Relaxed crystal structures

MoCr2 (Fd-3m), relaxed in r2SCAN:
{"group": "Fd-3m", "origin": 2, "cell": {"a": 6.769}, "sites": [["Mo", "8a", 0.125, 0.125, 0.125], ["Cr", "16d", 0.5, 0.5, 0.5]]}

TaCr2 (Fd-3m), relaxed in r2SCAN:
{"group": "Fd-3m", "origin": 2, "cell": {"a": 6.893}, "sites": [["Ta", "8a", 0.125, 0.125, 0.125], ["Cr", "16d", 0.5, 0.5, 0.5]]}

TaCr2 (Fd-3m), relaxed in PBEsol:
{"group": "Fd-3m", "origin": 2, "cell": {"a": 6.857}, "sites": [["Ta", "8a", 0.125, 0.125, 0.125], ["Cr", "16d", 0.5, 0.5, 0.5]]}

PaW2 (Fd-3m), relaxed in r2SCAN:
{"group": "Fd-3m", "origin": 2, "cell": {"a": 7.783}, "sites": [["Pa", "8a", 0.125, 0.125, 0.125], ["W", "16d", 0.5, 0.5, 0.5]]}

CsK2 (Fd-3m), relaxed in r2SCAN:
{"group": "Fd-3m", "origin": 2, "cell": {"a": 13.055}, "sites": [["Cs", "8a", 0.125, 0.125, 0.125], ["K", "16d", 0.5, 0.5, 0.5]]}

CsRb2 (Fd-3m), relaxed in r2SCAN:
{"group": "Fd-3m", "origin": 2, "cell": {"a": 13.712}, "sites": [["Cs", "8a", 0.125, 0.125, 0.125], ["Rb", "16d", 0.5, 0.5, 0.5]]}

RbCu (Fm-3m), no spin, relaxed in r2SCAN:
{"group": "Fm-3m", "cell": {"a": 7.028}, "sites": [["Rb", "4a", 0, 0, 0], ["Cu", "4b", 0.5, 0.5, 0.5]]}

KCu (Fm-3m), no spin, relaxed in r2SCAN:
{"group": "Fm-3m", "cell": {"a": 6.705}, "sites": [["K", "4a", 0, 0, 0], ["Cu", "4b", 0.5, 0.5, 0.5]]}

CsK2 (Fd-3m), relaxed in PBEsol:
{"group": "Fd-3m", "origin": 2, "cell": {"a": 12.636}, "sites": [["Cs", "8a", 0.125, 0.125, 0.125], ["K", "16d", 0.5, 0.5, 0.5]]}

CsNa2 (Fd-3m), relaxed in r2SCAN:
{"group": "Fd-3m", "origin": 2, "cell": {"a": 11.242}, "sites": [["Cs", "8a", 0.125, 0.125, 0.125], ["Na", "16d", 0.5, 0.5, 0.5]]}

RbNa2 (Fd-3m), relaxed in r2SCAN:
{"group": "Fd-3m", "origin": 2, "cell": {"a": 10.875}, "sites": [["Rb", "8a", 0.125, 0.125, 0.125], ["Na", "16d", 0.5, 0.5, 0.5]]}

TiW2 (Fd-3m), relaxed in r2SCAN:
{"group": "Fd-3m", "origin": 2, "cell": {"a": 7.441}, "sites": [["Ti", "8a", 0.125, 0.125, 0.125], ["W", "16d", 0.5, 0.5, 0.5]]}

RbNa2 (P63/mmc), relaxed in r2SCAN:
{"group": "P6_3/mmc", "cell": {"a": 7.646, "c": 12.676}, "sites": [["Rb", "4f", "1/3", "2/3", 0.062], ["Na", "2a", 0, 0, 0], ["Na", "6h", 0.8345, 0.669, 0.25]]}

RbNa2 (P6/mmm), relaxed in r2SCAN:
{"group": "P6/mmm", "cell": {"a": 6.586, "c": 4.376}, "sites": [["Rb", "1a", 0, 0, 0], ["Na", "2d", "1/3", "2/3", 0.5]]}
